Relaxed surfaces of BSe3W (P-3m1)

Miller indices refer to the conventional cell with roughly a = 3.3 Å, c = 20.2 Å. A slab's termination, or an adsorbate's site, needn't be the most stable one. Unless it was free, the lattice is the bulk crystal's, which may come from another functional.

A (0001) slab (2 B, 6 Se and 2 W atoms), relaxed in r2SCAN+rVV10 with the first 3 atoms held:
10
Lattice="3.2851 0 0 -1.6425 2.845 0 0 0 31.7619" pbc="T T F"
Se 0 1.897 14.069
W 0 0 15.739
Se 0 1.897 17.41
Se 1.643 0.948 7.362
W 0 0 9.032
Se 1.643 0.948 10.702
Se 1.643 0.948 20.884
B 0 0 21.794
B 0 0 23.474
Se 0 1.897 24.384

A (0001) slab (2 B, 6 Se and 2 W atoms), relaxed in r2SCAN+rVV10:
10
Lattice="3.2851 0 0 -1.6425 2.845 0 0 0 31.8785" pbc="T T F"
Se 0 1.897 7.382
W 0 0 9.052
Se 0 1.897 10.722
Se 1.643 0.948 14.19
B 0 0 15.1
B 0 0 16.779
Se 0 1.897 17.688
Se 1.643 0.948 21.157
W 0 0 22.826
Se 1.643 0.948 24.496
